Relaxed structures from a DFT study of interstitial H near the interface of monoclinic HfO2(001) on amorphous SiO2

They can include metastable forms and reference structures, such as a clean host or a free molecule. Learned potentials proposed many of the starting structures, and made any amorphous part.

A periodic cell (HHf50O178Si39, charge -1), relaxed in r2SCAN:
268
Lattice="11.4649 0 0 0.1224 11.5557 0 0 0 26.6217" pbc="T T T"
O 10.491 1.838 0.111
O 0.528 4.087 0.061
O 2.875 8.649 0.106
O 7.93 8.83 0.112
O 3.449 11.325 0.086
O 1.165 6.737 0.207
O 6.165 4.169 0.296
O 2.78 2.302 0.515
O 9.641 5.307 0.528
O 0.583 9.321 0.528
O 7.451 0.236 0.665
Hf 5.671 11.405 0.716
O 5.443 7.004 0.797
Hf 3.527 6.784 0.988
Hf 9.989 9.027 0.989
Hf 0.782 2.245 1.231
Hf 7.763 4.496 1.25
Hf 9.126 0.795 1.426
Hf 4.743 3.2 1.395
Hf 0.138 5.595 1.597
Hf 2.414 10.113 1.562
O 3.612 4.889 1.742
Hf 6.824 7.985 1.694
O 1.193 0.325 1.771
O 8.309 2.69 1.803
O 5.857 9.723 1.891
O 10.627 7.361 1.996
O 5.491 1.455 2.372
O 10.139 10.698 2.405
O 0.926 3.784 2.547
O 7.763 6.17 2.473
O 3.305 8.372 2.578
O 10.822 1.766 2.743
O 8.618 8.685 2.726
O 6.3 4.033 2.818
O 1.71 6.294 2.799
O 3.882 10.988 2.763
O 3.573 2.87 3.244
O 8.182 0.589 3.335
O 10.367 5.145 3.262
O 1.268 9.759 3.281
O 5.922 7.604 3.526
Hf 0.221 0.021 3.662
Hf 7.159 2.32 3.709
Hf 2.637 4.631 3.704
Hf 9.504 6.99 3.725
Hf 4.851 9.367 3.763
Hf 3.995 1.065 4.045
Hf 1.792 7.95 4.143
Hf 8.671 10.306 4.121
Hf 10.877 3.366 4.175
Hf 6.338 5.694 4.191
O 1.952 0.811 4.393
O 6.659 10.078 4.447
O 8.868 3.113 4.471
O 4.336 5.424 4.458
O 11.242 7.593 4.545
O 10.565 10.57 5.046
O 5.897 1.324 5.054
O 1.336 3.661 5.096
O 8.248 5.94 5.128
O 3.67 8.269 5.167
O 11.16 1.482 5.327
O 4.379 10.748 5.346
O 6.61 3.795 5.375
O 2.082 6.109 5.402
O 8.958 8.399 5.364
O 3.618 2.042 5.913
O 1.379 8.986 5.924
O 10.526 4.335 6.028
O 8.303 11.207 6.001
O 5.979 6.574 6.071
Hf 1.611 1.75 6.284
Hf 10.858 8.656 6.34
Hf 6.286 10.973 6.324
Hf 8.49 4.056 6.371
Hf 3.947 6.376 6.387
Hf 9.916 0.438 6.718
Hf 5.348 2.756 6.739
Hf 0.806 5.109 6.796
Hf 7.722 7.355 6.803
Hf 3.119 9.678 6.761
O 8.831 2.156 6.996
O 2.139 11.463 7.033
O 4.364 4.532 7.112
O 6.685 9.107 7.068
O 11.316 6.888 7.198
O 10.901 10.287 7.646
O 6.238 1.049 7.689
O 1.674 3.365 7.695
O 8.608 5.659 7.779
O 4.021 7.977 7.769
O 0.108 1.321 7.916
O 4.79 10.543 7.937
O 7.005 3.652 7.978
O 2.481 5.951 8.024
O 9.361 8.219 8.023
O 2.031 9.333 8.517
O 8.977 0.176 8.631
O 4.3 2.446 8.552
O 11.359 4.859 8.685
O 6.69 7.053 8.69
Hf 7.966 1.908 8.935
Hf 5.676 8.821 8.945
Hf 1.073 11.135 8.892
Hf 3.334 4.226 8.972
Hf 10.265 6.56 9.074
Hf 4.729 0.618 9.32
Hf 0.186 2.939 9.309
O 9.614 3.002 9.382
Hf 7.113 5.215 9.43
Hf 9.416 9.836 9.392
Hf 2.506 7.585 9.472
O 2.703 0.281 9.666
O 7.398 9.6 9.66
O 5.09 4.92 9.838
O 0.543 7.195 9.919
O 11.301 10.128 10.212
O 6.632 0.834 10.278
O 2.068 3.193 10.298
O 8.967 5.49 10.419
O 4.457 7.733 10.4
O 0.408 1.056 10.513
O 7.3 3.334 10.527
O 5.142 10.234 10.513
O 2.821 5.623 10.628
O 9.71 7.973 10.723
O 4.361 1.61 11.104
O 2.15 8.865 11.12
H 9.185 1.666 11.153
O 8.985 10.797 11.208
O 11.271 3.743 11.27
Hf 2.306 1.192 11.524
Hf 9.236 3.634 11.471
O 6.712 6.061 11.507
Hf 4.72 5.917 11.626
Hf 7.066 10.43 11.607
Hf 0.134 8.341 11.734
Hf 6.213 2.164 11.831
Hf 10.549 0.116 11.879
Hf 3.894 9.454 11.925
Hf 1.583 4.565 12.012
Hf 8.43 6.989 12.313
O 7.431 8.664 12.277
O 3.107 11.154 12.348
O 5.07 3.813 12.546
O 1.467 6.921 12.585
O 11.044 9.923 12.739
O 2.564 2.868 12.826
O 7.186 0.611 12.959
O 7.825 2.942 12.998
O 9.365 4.94 13.018
O 4.04 7.674 13.007
O 0.783 0.607 13.084
O 5.494 10.437 13.113
O 3.278 5.367 13.238
O 10.477 7.093 13.158
O 9.752 1.186 13.41
Si 4.017 3.038 13.544
O 0.477 4.79 13.612
Si 2.729 6.865 13.581
O 4.787 1.54 13.657
Si 8.272 1.581 13.786
Si 10.582 5.587 13.889
O 1.638 9.722 14.223
O 8.035 6.89 14.306
Si 5.171 11.534 14.26
Si 0.846 11.195 14.383
O 3.82 3.482 15.045
O 2.355 7.34 15.091
O 3.958 10.881 15.074
O 10.888 10.931 15.153
O 8.041 1.755 15.392
O 6.096 0.185 15.467
O 10.407 5.381 15.497
Si 1.617 8.724 15.518
O 8.973 9.051 15.503
O 1.579 0.378 15.59
Si 8.185 7.628 15.708
O 11.531 8.509 15.901
Si 10.376 9.662 16.001
Si 6.767 1.366 16.324
Si 2.895 11.069 16.255
O 6.73 7.879 16.359
O 5.825 2.676 16.549
Si 4.463 3.555 16.506
O 2.382 9.572 16.685
O 4.679 5.129 16.779
O 8.944 6.83 16.938
Si 10.195 5.817 17.035
O 3.4 0.307 17.509
O 3.342 2.979 17.513
O 10.207 10.123 17.533
O 11.516 6.563 17.605
O 4.524 7.692 17.611
Si 6.034 8.299 17.735
O 7.111 0.77 17.79
Si 4.125 6.145 17.912
O 6.226 9.887 17.872
O 2.544 6.005 18.098
O 9.962 4.627 18.163
Si 2.997 1.643 18.337
O 1.426 1.581 18.678
Si 6.954 11.034 18.748
Si 1.128 6.338 18.774
O 6.612 7.664 19.132
Si 9.995 10.481 19.074
O 4.888 5.673 19.259
O 10.649 0.296 19.419
O 8.396 10.597 19.367
O 3.926 1.691 19.645
Si 10.652 4.324 19.631
O 0.608 5.105 19.686
O 1.27 7.662 19.673
Si 0.292 1.393 19.818
O 10.936 2.77 19.931
O 5.887 11.32 19.931
Si 6.087 6.427 20.028
O 10.677 9.324 19.991
O 7.322 5.436 20.294
Si 0.674 8.872 20.531
O 1.757 10.091 20.466
Si 4.751 0.772 20.677
O 9.742 4.829 20.878
O 1.077 0.965 21.195
O 5.756 1.729 21.493
Si 8.283 5 21.518
O 5.444 6.836 21.472
O 3.596 0.005 21.555
Si 2.121 11.225 21.584
O 5.182 4.211 21.988
O 7.705 3.582 22.117
O 0.53 8.439 22.089
Si 6.199 3.003 22.357
Si 5.016 5.72 22.568
O 8.274 6.181 22.657
O 1.664 10.604 23.032
O 3.532 5.858 23.13
Si 0.715 9.318 23.432
O 5.998 5.843 23.848
O 6.044 2.472 23.888
Si 7.396 6.609 23.975
O 10.739 9.792 23.963
O 7.119 8.174 24.248
O 10.128 0.695 24.333
O 11.23 2.986 24.424
O 1.715 4.669 24.375
O 8.258 10.428 24.513
O 3.526 1.443 24.593
Si 3.219 5.187 24.584
O 1.328 8.409 24.614
O 10.719 5.509 24.76
Si 9.79 10.766 24.814
Si 4.808 2.436 24.91
O 4.151 3.902 24.939
Si 0.332 4.359 25.074
Si 11.088 1.609 25.213
O 8.157 6.027 25.285
Si 7.26 9.414 25.307
O 1.125 1.065 25.664
O 3.446 6.231 25.734
O 5.93 10.199 25.734
Si 9.691 6.224 25.779
Si 2.756 1.097 25.982
O 10.138 7.735 26.004
Si 1.375 8.225 26.213
O 5.225 1.833 26.375
O 9.966 10.77 26.429

A periodic cell (HHf50O178Si39, charge -1), relaxed in r2SCAN:
268
Lattice="11.4649 0 0 0.1224 11.5557 0 0 0 26.6217" pbc="T T T"
O 10.488 1.846 0.1
O 0.522 4.095 0.051
O 2.869 8.657 0.077
O 7.932 8.854 0.115
O 3.446 11.337 0.076
O 1.158 6.743 0.194
O 6.152 4.183 0.3
O 2.766 2.315 0.498
O 9.638 5.312 0.53
O 0.577 9.326 0.497
O 7.442 0.272 0.613
O 5.449 7.043 0.739
Hf 5.667 11.422 0.708
Hf 3.542 6.8 0.954
Hf 9.988 9.033 0.984
Hf 0.771 2.25 1.226
Hf 7.755 4.506 1.25
Hf 9.111 0.802 1.404
Hf 4.728 3.211 1.392
Hf 2.402 10.115 1.54
Hf 0.126 5.6 1.59
O 3.616 4.918 1.744
Hf 6.818 7.997 1.687
O 1.188 0.333 1.76
O 8.308 2.702 1.805
O 5.867 9.747 1.896
O 10.626 7.371 1.999
O 5.469 1.459 2.356
O 10.121 10.704 2.386
O 0.909 3.788 2.543
O 7.742 6.179 2.465
O 3.289 8.373 2.551
O 10.81 1.761 2.738
O 8.61 8.68 2.729
O 6.293 4.031 2.825
O 1.682 6.286 2.806
O 3.862 10.984 2.757
O 3.541 2.87 3.22
O 10.325 5.135 3.231
O 1.236 9.752 3.239
O 8.131 0.572 3.279
O 5.871 7.589 3.487
Hf 0.213 0.021 3.653
Hf 7.147 2.314 3.702
Hf 2.62 4.636 3.703
Hf 9.492 6.991 3.73
Hf 4.833 9.369 3.752
Hf 3.973 1.071 4.031
Hf 1.77 7.955 4.118
Hf 8.661 10.316 4.106
Hf 10.861 3.373 4.167
Hf 6.321 5.705 4.189
O 1.938 0.801 4.398
O 8.858 3.056 4.505
O 4.324 5.392 4.478
O 6.65 10.028 4.469
O 11.228 7.569 4.559
O 5.863 1.336 5.027
O 10.541 10.584 5.025
O 1.319 3.656 5.098
O 8.224 5.951 5.12
O 3.64 8.268 5.148
O 11.157 1.494 5.333
O 4.367 10.745 5.336
O 6.609 3.801 5.391
O 2.067 6.101 5.408
O 8.958 8.412 5.388
O 3.597 2.07 5.895
O 1.352 9.031 5.851
O 8.271 11.325 5.918
O 10.508 4.403 5.961
O 5.956 6.62 6.047
Hf 1.595 1.757 6.292
Hf 6.271 10.966 6.314
Hf 8.484 4.086 6.364
Hf 3.925 6.365 6.389
Hf 10.863 8.635 6.356
Hf 9.894 0.443 6.702
Hf 5.32 2.764 6.728
Hf 3.087 9.665 6.741
Hf 0.79 5.084 6.803
Hf 7.685 7.378 6.833
O 2.145 11.467 7.03
O 8.983 2.267 7.129
O 6.713 9.154 7.139
O 4.389 4.553 7.151
O 11.328 6.869 7.225
O 10.852 10.312 7.614
O 6.222 1.066 7.65
O 1.666 3.364 7.71
O 4.006 7.973 7.741
O 8.581 5.672 7.777
O 0.104 1.304 7.945
O 4.772 10.558 7.915
O 7.025 3.645 8.003
O 2.471 5.94 8.046
O 9.37 8.203 8.045
O 1.828 9.258 8.387
O 8.809 0.099 8.508
O 4.277 2.438 8.536
O 11.169 4.715 8.622
O 6.646 7.039 8.685
Hf 7.925 1.903 8.914
Hf 1.077 11.114 8.859
Hf 3.338 4.239 8.998
Hf 5.586 8.835 9.005
Hf 10.262 6.532 9.087
Hf 4.729 0.611 9.289
Hf 0.183 2.904 9.377
Hf 9.355 9.854 9.352
Hf 7.112 5.23 9.458
Hf 2.562 7.668 9.472
O 2.718 0.224 9.657
H 3.648 9.3 9.659
O 7.41 9.481 9.765
O 9.662 2.438 9.873
O 5.124 4.833 9.896
O 0.545 7.12 9.915
O 6.623 0.886 10.238
O 11.245 10.145 10.183
O 2.044 3.173 10.303
O 9 5.372 10.405
O 0.478 0.996 10.543
O 4.597 7.574 10.473
O 7.366 3.304 10.551
O 5.293 10.336 10.562
O 2.854 5.592 10.656
O 9.692 7.889 10.756
O 4.331 1.622 11.072
O 8.981 10.976 11.132
O 2.045 8.794 11.162
O 11.278 3.88 11.264
Hf 2.332 1.196 11.518
Hf 9.237 3.625 11.593
O 6.768 6.058 11.555
Hf 4.74 5.893 11.66
Hf 0.105 8.204 11.727
Hf 7.1 10.425 11.652
Hf 6.155 2.19 11.795
Hf 3.85 9.463 11.75
Hf 10.772 11.519 11.821
Hf 1.58 4.591 12.05
O 3.041 11.12 12.326
Hf 8.435 6.997 12.395
O 7.587 8.737 12.439
O 5.029 3.811 12.537
O 1.455 6.825 12.587
O 11.013 9.82 12.703
O 9.661 1.64 12.806
O 2.551 2.871 12.848
O 7.223 0.657 12.89
O 3.978 7.777 12.99
O 0.714 0.654 13.146
O 7.629 3.061 13.058
O 9.38 4.909 13.117
O 5.471 10.454 13.1
O 10.501 7.046 13.219
O 3.325 5.417 13.302
O 4.774 1.539 13.618
Si 8.269 1.692 13.648
Si 4.006 3.039 13.554
Si 2.729 6.908 13.582
O 0.498 4.737 13.692
Si 10.616 5.551 13.964
Si 5.154 11.544 14.241
O 1.591 9.831 14.282
O 8.088 6.883 14.389
Si 0.834 11.296 14.467
O 10.783 11.039 15.049
O 3.856 3.464 15.065
O 2.288 7.406 15.071
O 3.926 11.002 15.105
O 8.206 1.657 15.277
O 6.14 0.208 15.396
Si 1.594 8.796 15.538
O 8.942 9.124 15.539
O 10.422 5.365 15.57
O 1.521 0.417 15.725
Si 8.236 7.66 15.768
O 11.504 8.642 15.947
Si 10.337 9.784 15.986
Si 6.886 1.362 16.223
Si 2.892 11.11 16.319
O 5.993 2.719 16.421
O 6.776 7.845 16.421
Si 4.599 3.563 16.478
O 2.411 9.593 16.709
O 4.773 5.146 16.751
O 9.057 6.927 16.997
Si 10.269 5.867 17.092
O 3.54 2.972 17.537
O 10.216 10.343 17.486
O 3.409 0.312 17.587
O 0.176 6.576 17.587
O 7.203 0.778 17.702
O 4.576 7.7 17.655
Si 6.085 8.314 17.781
Si 4.216 6.133 17.913
O 6.312 9.902 17.871
O 2.64 5.973 18.137
O 10.018 4.713 18.251
Si 3.078 1.689 18.382
O 1.5 1.719 18.703
Si 7.03 11.082 18.714
Si 1.227 6.371 18.786
Si 10.064 10.589 19.057
O 5.01 5.642 19.235
O 6.659 7.702 19.187
O 8.468 10.686 19.377
O 10.74 0.379 19.45
O 1.373 7.726 19.638
O 3.971 1.732 19.713
Si 10.72 4.398 19.71
O 0.67 5.191 19.745
Si 0.383 1.477 19.854
O 10.766 9.382 19.888
O 5.948 11.385 19.877
O 11.016 2.845 20.002
Si 6.153 6.432 20.049
O 7.402 5.465 20.331
Si 0.744 8.93 20.484
O 1.827 10.148 20.452
Si 4.826 0.791 20.697
O 9.812 4.879 20.966
O 1.185 1.018 21.21
O 5.851 1.721 21.519
O 5.458 6.824 21.472
O 3.685 0 21.576
Si 8.337 5.031 21.576
Si 2.2 11.254 21.594
O 5.22 4.2 21.98
O 0.549 8.496 22.038
O 7.752 3.611 22.163
Si 6.25 3.013 22.381
Si 5.026 5.706 22.561
O 8.291 6.213 22.708
O 1.709 10.62 23.026
O 3.533 5.838 23.098
Si 0.736 9.342 23.405
O 6.06 2.492 23.91
O 5.992 5.837 23.852
O 10.76 9.82 23.937
Si 7.379 6.619 24.007
O 10.115 0.708 24.323
O 7.09 8.179 24.268
O 11.227 2.992 24.413
O 1.694 4.691 24.356
O 8.264 10.417 24.495
O 3.527 1.448 24.581
Si 3.204 5.191 24.56
O 1.323 8.407 24.584
O 10.691 5.507 24.753
Si 9.793 10.771 24.799
Si 4.802 2.447 24.907
O 4.134 3.908 24.923
Si 0.318 4.368 25.065
Si 11.083 1.615 25.202
O 8.13 6.035 25.323
Si 7.256 9.429 25.309
O 1.12 1.065 25.645
O 3.437 6.241 25.704
O 5.926 10.216 25.727
Si 9.677 6.228 25.782
Si 2.75 1.106 25.969
O 10.127 7.739 25.995
Si 1.368 8.226 26.187
O 5.21 1.85 26.374
O 9.965 10.774 26.413

A periodic cell (HHf50O178Si39, charge -1), relaxed in r2SCAN:
268
Lattice="11.4649 0 0 0.1224 11.5557 0 0 0 26.6217" pbc="T T T"
O 0.517 4.087 0.038
O 10.481 1.84 0.087
O 2.864 8.651 0.068
O 7.928 8.851 0.104
O 3.435 11.326 0.063
O 1.155 6.735 0.187
O 6.142 4.176 0.284
O 2.759 2.303 0.49
O 9.638 5.304 0.523
O 0.572 9.316 0.495
O 7.434 0.265 0.602
O 5.447 7.034 0.725
Hf 5.658 11.417 0.697
Hf 3.54 6.796 0.945
Hf 9.982 9.025 0.974
Hf 0.765 2.241 1.214
Hf 7.748 4.5 1.231
Hf 9.105 0.794 1.391
Hf 4.719 3.207 1.379
Hf 2.393 10.108 1.532
Hf 0.125 5.59 1.58
O 1.176 0.321 1.75
O 3.605 4.912 1.73
Hf 6.816 7.989 1.671
O 8.302 2.696 1.789
O 5.864 9.738 1.878
O 10.623 7.363 1.988
O 5.465 1.456 2.343
O 7.74 6.172 2.449
O 10.119 10.696 2.38
O 0.907 3.78 2.53
O 3.281 8.367 2.539
O 10.802 1.755 2.725
O 8.607 8.673 2.714
O 3.862 10.983 2.731
O 6.288 4.027 2.807
O 1.674 6.283 2.803
O 3.544 2.871 3.215
O 10.323 5.126 3.222
O 8.125 0.564 3.263
O 1.244 9.751 3.257
O 5.87 7.584 3.47
Hf 0.205 0.017 3.647
Hf 7.14 2.307 3.684
Hf 2.615 4.633 3.695
Hf 9.489 6.981 3.714
Hf 4.828 9.363 3.728
Hf 3.967 1.065 4.015
Hf 1.763 7.944 4.123
Hf 8.66 10.31 4.093
Hf 10.856 3.362 4.153
Hf 6.317 5.699 4.172
O 1.931 0.807 4.375
O 8.852 3.044 4.491
O 4.32 5.4 4.458
O 6.648 10.017 4.452
O 11.221 7.563 4.553
O 5.861 1.328 5.01
O 10.542 10.565 5.024
O 1.31 3.649 5.084
O 8.221 5.94 5.103
O 3.64 8.267 5.128
O 11.147 1.479 5.322
O 4.363 10.745 5.303
O 6.602 3.797 5.372
O 2.062 6.091 5.399
O 8.949 8.401 5.369
O 3.591 2.05 5.889
O 10.497 4.389 5.948
O 1.354 8.972 5.906
O 8.271 11.321 5.898
O 5.954 6.624 6.029
Hf 1.587 1.745 6.281
Hf 8.478 4.06 6.35
Hf 6.269 10.973 6.284
Hf 3.923 6.373 6.373
Hf 10.846 8.623 6.352
Hf 9.895 0.421 6.704
Hf 5.31 2.767 6.713
Hf 3.105 9.668 6.726
Hf 0.777 5.067 6.79
Hf 7.696 7.363 6.801
O 2.113 11.448 7
O 8.969 2.241 7.121
O 4.372 4.555 7.118
O 6.752 9.163 7.132
O 11.324 6.863 7.231
O 6.207 1.06 7.631
O 10.875 10.286 7.619
O 1.656 3.35 7.692
O 4.004 7.977 7.726
O 8.576 5.662 7.751
O 0.086 1.296 7.936
O 4.775 10.537 7.859
O 7.021 3.635 7.983
O 2.448 5.917 8.027
O 9.353 8.193 8.041
O 8.793 0.065 8.494
O 4.293 2.469 8.525
O 2.009 9.318 8.492
O 11.154 4.699 8.605
O 6.659 7.041 8.66
Hf 7.898 1.875 8.91
Hf 1.077 11.122 8.868
Hf 3.332 4.223 8.981
Hf 5.658 8.832 8.957
Hf 10.233 6.513 9.081
Hf 4.703 0.597 9.265
Hf 0.158 2.886 9.369
Hf 7.114 5.22 9.428
Hf 2.486 7.571 9.443
Hf 9.351 9.842 9.382
O 2.679 0.329 9.599
O 5.114 4.92 9.839
O 7.388 9.441 9.829
O 9.63 2.42 9.865
O 0.541 7.061 9.922
O 6.592 0.855 10.231
O 11.254 10.113 10.174
O 2.013 3.187 10.281
O 4.397 7.707 10.309
O 8.982 5.341 10.365
O 5.038 10.335 10.376
O 0.449 0.981 10.547
O 7.323 3.304 10.53
O 2.851 5.585 10.649
O 9.726 7.869 10.74
O 4.311 1.634 11.046
O 2.142 8.776 11.114
O 8.962 10.955 11.119
O 11.242 3.858 11.247
Hf 2.331 1.17 11.526
O 6.753 6.192 11.516
Hf 9.2 3.617 11.581
Hf 4.746 5.939 11.62
Hf 0.159 8.22 11.711
Hf 7.05 10.298 11.731
Hf 6.124 2.16 11.782
H 5.859 8.744 11.812
Hf 10.745 11.512 11.82
Hf 3.997 9.406 11.871
Hf 1.546 4.566 12.006
O 3.049 11.092 12.271
O 5.042 3.898 12.447
Hf 8.466 7.059 12.455
O 1.465 6.803 12.58
O 8.004 8.913 12.678
O 11.065 9.815 12.685
O 9.646 1.63 12.8
O 2.548 2.885 12.819
O 7.2 0.639 12.888
O 7.617 3.05 13.034
O 4.004 7.611 12.985
O 9.37 4.931 13.084
O 5.419 10.566 13.135
O 0.706 0.64 13.159
O 10.518 7.054 13.238
O 3.283 5.303 13.309
Si 3.988 3.215 13.512
O 4.799 1.682 13.575
Si 8.248 1.676 13.632
Si 2.717 6.811 13.598
O 0.486 4.718 13.668
Si 10.612 5.54 13.951
Si 4.988 0.149 14.238
O 1.608 9.812 14.272
O 8.057 6.831 14.422
Si 0.795 11.255 14.46
O 10.733 10.968 15.002
O 3.896 3.507 15.064
O 2.308 7.377 15.069
O 3.83 11.23 15.056
O 8.197 1.666 15.264
O 6.076 0.293 15.418
Si 1.639 8.786 15.534
O 10.415 5.335 15.557
O 8.968 9.036 15.608
O 1.392 0.357 15.788
Si 8.221 7.597 15.809
O 0.097 8.646 15.995
Si 10.35 9.743 16.002
Si 6.888 1.412 16.231
Si 2.85 11.152 16.315
O 6.761 7.82 16.449
O 6.028 2.786 16.452
Si 4.618 3.602 16.484
O 2.514 9.585 16.66
O 4.775 5.185 16.768
O 9.013 6.824 17.029
Si 10.257 5.801 17.091
O 3.554 2.988 17.528
O 10.234 10.353 17.484
O 3.358 0.332 17.601
O 0.151 6.534 17.582
O 7.212 0.802 17.698
O 4.562 7.73 17.684
Si 6.079 8.329 17.799
Si 4.205 6.161 17.93
O 6.332 9.916 17.856
O 2.628 5.983 18.133
O 10.033 4.641 18.25
Si 3.074 1.722 18.387
O 1.5 1.788 18.725
Si 7.041 11.1 18.702
Si 1.207 6.358 18.78
Si 10.074 10.604 19.052
O 6.647 7.729 19.213
O 4.991 5.669 19.257
O 10.762 0.388 19.441
O 8.477 10.71 19.368
O 1.341 7.721 19.62
O 3.977 1.747 19.712
Si 10.721 4.38 19.725
O 0.668 5.178 19.749
Si 0.392 1.487 19.871
O 10.759 9.396 19.896
O 5.952 11.395 19.86
O 11.009 2.837 20.069
Si 6.145 6.451 20.064
O 7.391 5.477 20.332
O 1.831 10.133 20.447
Si 0.735 8.927 20.48
Si 4.83 0.793 20.687
O 9.803 4.896 20.959
O 1.2 1.004 21.214
O 5.853 1.718 21.517
O 5.461 6.834 21.494
Si 8.329 5.036 21.572
Si 2.211 11.237 21.588
O 3.817 11.544 21.56
O 5.218 4.201 21.973
O 0.546 8.486 22.032
O 7.749 3.612 22.155
Si 6.248 3.013 22.375
Si 5.022 5.702 22.566
O 8.282 6.208 22.714
O 1.723 10.601 23.02
O 3.526 5.831 23.093
Si 0.738 9.332 23.398
O 6.053 2.496 23.905
O 5.984 5.821 23.862
O 10.765 9.819 23.93
Si 7.368 6.61 24.012
O 10.106 0.703 24.313
O 1.682 4.693 24.345
O 7.076 8.171 24.265
O 11.221 2.985 24.399
O 8.263 10.405 24.482
O 3.521 1.44 24.57
Si 3.194 5.186 24.553
O 1.317 8.395 24.578
O 10.679 5.498 24.743
Si 9.791 10.764 24.789
Si 4.793 2.442 24.897
O 4.117 3.899 24.921
Si 0.309 4.361 25.054
Si 11.076 1.609 25.19
O 8.12 6.031 25.33
Si 7.251 9.425 25.299
O 1.112 1.059 25.634
O 3.43 6.238 25.695
O 5.922 10.214 25.714
Si 9.671 6.221 25.777
Si 2.742 1.097 25.957
O 10.124 7.732 25.987
Si 1.364 8.218 26.181
O 5.201 1.843 26.364
O 9.961 10.767 26.404
